Relaxed structures from a DFT study of C on Si's site next to interstitial F in Si (Fd-3m)

They can include metastable forms, forms that only their symmetry keeps from distorting, and reference structures, such as a clean host or a free molecule. Many lattices were held, and may come from another functional. Learned potentials proposed many of the starting structures, and made any amorphous part.

A supercell with the defect (1 C, 1 F and 215 Si atoms, net moment 1 μB), relaxed in HSE06:
217
Lattice="16.3327 0 0 0 0 16.3327 0 -16.3327 0" pbc="T T T"
Si 0.674 -15.561 0.609
Si 3.336 -12.919 0.617
Si 14.348 -12.92 0.632
Si 11.542 -15.65 0.707
Si 6.107 -15.645 0.667
Si 8.839 -12.926 0.68
Si 0.692 -10.24 0.65
Si 6.123 -10.206 0.684
Si 11.576 -10.208 0.679
Si 3.404 -7.486 0.681
Si 8.848 -7.484 0.679
Si 14.294 -7.49 0.68
Si 0.679 -4.761 0.677
Si 6.123 -4.759 0.674
Si 11.574 -4.757 0.675
Si 3.393 -2.025 0.671
Si 8.845 -2.038 0.674
Si 14.299 -2.029 0.674
Si 4.72 -14.282 1.996
Si 15.644 -14.286 2.041
Si 2.047 -11.561 2.042
Si 7.481 -11.567 2.042
Si 12.965 -11.564 2.013
Si 15.653 -8.873 2.015
Si 4.763 -8.845 2.044
Si 10.21 -8.848 2.041
Si 2.039 -6.127 2.037
Si 7.484 -6.122 2.04
Si 12.933 -6.123 2.039
Si 4.757 -3.396 2.031
Si 10.208 -3.399 2.038
Si 15.654 -3.395 2.036
Si 7.477 -0.674 2.029
Si 12.929 -0.677 2.041
Si 2.034 -0.624 1.988
Si 10.194 -14.282 2.052
Si 3.397 -15.643 3.387
Si 8.839 -15.65 3.399
Si 14.289 -15.649 3.401
Si 0.682 -12.928 3.395
Si 6.1 -12.93 3.377
Si 11.586 -12.923 3.385
Si 3.406 -10.208 3.404
Si 8.846 -10.21 3.404
Si 14.294 -10.207 3.4
Si 0.681 -7.506 3.383
Si 6.125 -7.486 3.404
Si 11.572 -7.485 3.404
Si 3.4 -4.765 3.393
Si 8.85 -4.764 3.399
Si 14.296 -4.76 3.4
Si 0.683 -2.011 3.369
Si 6.126 -2.041 3.393
Si 11.573 -2.04 3.401
Si 7.481 -14.283 4.743
Si 15.654 -6.137 4.749
Si 2.038 -3.394 4.74
Si 4.764 -0.675 4.746
Si 2.042 -14.287 4.758
Si 12.929 -14.288 4.76
Si 4.763 -11.569 4.761
Si 10.214 -11.569 4.759
Si 15.654 -11.57 4.76
Si 2.041 -8.851 4.76
Si 7.484 -8.85 4.768
Si 12.933 -8.848 4.767
Si 4.76 -6.126 4.762
Si 10.209 -6.125 4.766
Si 7.488 -3.403 4.759
Si 12.933 -3.4 4.764
Si 10.209 -0.677 4.758
Si 15.653 -0.677 4.754
Si 0.683 -15.652 6.117
Si 6.145 -15.654 6.102
Si 11.568 -15.647 6.123
Si 3.403 -12.93 6.123
Si 8.842 -12.929 6.127
Si 14.291 -12.929 6.123
Si 0.681 -10.211 6.126
Si 6.123 -10.214 6.13
Si 11.57 -10.211 6.129
Si 3.402 -7.496 6.124
Si 8.848 -7.488 6.126
Si 14.295 -7.485 6.127
Si 0.687 -4.777 6.112
Si 6.128 -4.769 6.12
Si 11.574 -4.763 6.125
Si 3.409 -2.049 6.106
Si 8.855 -2.044 6.119
Si 14.295 -2.037 6.124
Si 4.8 -14.286 7.453
Si 10.217 -14.284 7.495
Si 15.656 -14.292 7.479
Si 2.04 -11.573 7.492
Si 7.472 -11.573 7.504
Si 12.935 -11.572 7.495
Si 4.757 -8.858 7.494
Si 15.653 -8.852 7.492
Si 10.207 -8.849 7.489
Si 2.038 -6.15 7.493
Si 7.487 -6.129 7.487
Si 12.932 -6.124 7.488
Si 4.767 -3.409 7.479
Si 10.213 -3.404 7.486
Si 15.654 -3.416 7.473
Si 2.052 -0.688 7.464
Si 7.501 -0.679 7.478
Si 12.93 -0.674 7.489
Si 3.472 -15.681 8.782
Si 14.293 -15.637 8.847
Si 0.676 -12.94 8.848
Si 8.844 -10.213 8.85
Si 6.126 -7.496 8.846
Si 11.572 -7.488 8.848
Si 3.409 -4.783 8.838
Si 8.855 -4.77 8.846
Si 0.704 -2.063 8.824
Si 6.146 -2.054 8.834
Si 11.571 -2.039 8.849
Si 8.853 -15.647 8.851
Si 6.096 -12.929 8.879
Si 11.593 -12.933 8.873
Si 3.391 -10.217 8.865
Si 14.296 -10.213 8.856
Si 0.681 -7.52 8.878
Si 14.294 -4.762 8.851
Si 2.136 -14.297 10.111
Si 7.485 -14.29 10.211
Si 10.207 -11.569 10.211
Si 15.657 -11.57 10.225
Si 7.476 -8.859 10.214
Si 12.929 -8.848 10.211
Si 4.765 -6.142 10.212
Si 10.209 -6.13 10.212
Si 15.65 -6.133 10.21
Si 2.052 -3.425 10.2
Si 7.499 -3.411 10.208
Si 12.93 -3.397 10.214
Si 4.794 -0.695 10.194
Si 10.215 -0.675 10.215
Si 15.632 -0.718 10.169
Si 12.975 -14.28 10.258
Si 4.699 -11.584 10.263
Si 2.032 -8.9 10.265
Si 0.96 -15.891 11.33
Si 3.473 -2.109 11.54
Si 6.127 -15.654 11.567
Si 11.58 -15.642 11.578
Si 8.845 -12.928 11.574
Si 14.302 -12.86 11.641
Si 6.105 -10.22 11.577
Si 11.546 -10.188 11.57
Si 3.398 -7.503 11.578
Si 8.84 -7.491 11.571
Si 14.288 -7.489 11.572
Si 0.685 -4.775 11.568
Si 6.145 -4.788 11.565
Si 11.568 -4.762 11.575
Si 8.851 -2.039 11.573
Si 14.294 -2.038 11.585
Si 3.31 -12.948 11.658
Si 0.67 -10.279 11.659
F 0.297 -14.759 12.483
Si 4.757 -14.296 12.924
Si 10.21 -14.284 12.938
Si 7.479 -11.57 12.935
Si 12.9 -11.524 12.944
Si 4.718 -8.892 12.941
Si 10.198 -8.839 12.935
Si 15.642 -8.849 12.938
Si 2.042 -6.133 12.936
Si 7.483 -6.145 12.937
Si 12.929 -6.128 12.932
Si 4.8 -3.437 12.935
Si 10.219 -3.387 12.937
Si 15.657 -3.411 12.928
Si 2.138 -0.779 12.921
Si 7.486 -0.677 12.931
Si 12.979 -0.621 12.943
Si 1.837 -11.751 13.165
Si 15.526 -13.717 13.501
Si 3.313 -15.566 14.27
Si 8.846 -15.647 14.292
Si 6.112 -12.93 14.293
Si 11.571 -12.921 14.3
Si 3.333 -10.271 14.303
Si 14.348 -10.261 14.299
Si 8.843 -10.208 14.294
Si 0.679 -7.494 14.295
Si 6.099 -7.511 14.291
Si 11.586 -7.504 14.295
Si 3.402 -4.765 14.291
Si 8.844 -4.759 14.29
Si 14.291 -4.766 14.292
Si 0.676 -2.038 14.281
Si 6.096 -2.009 14.291
Si 11.595 -2.007 14.287
Si 14.3 -15.569 14.367
C 0.674 -12.825 14.395
Si 1.84 -14.057 15.468
Si 15.819 -11.696 15.526
Si 7.48 -14.287 15.65
Si 2.039 -3.397 15.648
Si 7.472 -3.385 15.647
Si 12.937 -3.389 15.646
Si 4.7 -0.625 15.636
Si 12.896 -14.274 15.705
Si 4.754 -11.564 15.658
Si 10.204 -11.566 15.656
Si 12.966 -8.877 15.653
Si 2.044 -8.846 15.661
Si 7.481 -8.847 15.654
Si 4.761 -6.127 15.653
Si 10.215 -6.127 15.65
Si 15.653 -6.128 15.652
Si 10.207 -0.674 15.653
Si 15.658 -0.657 15.651
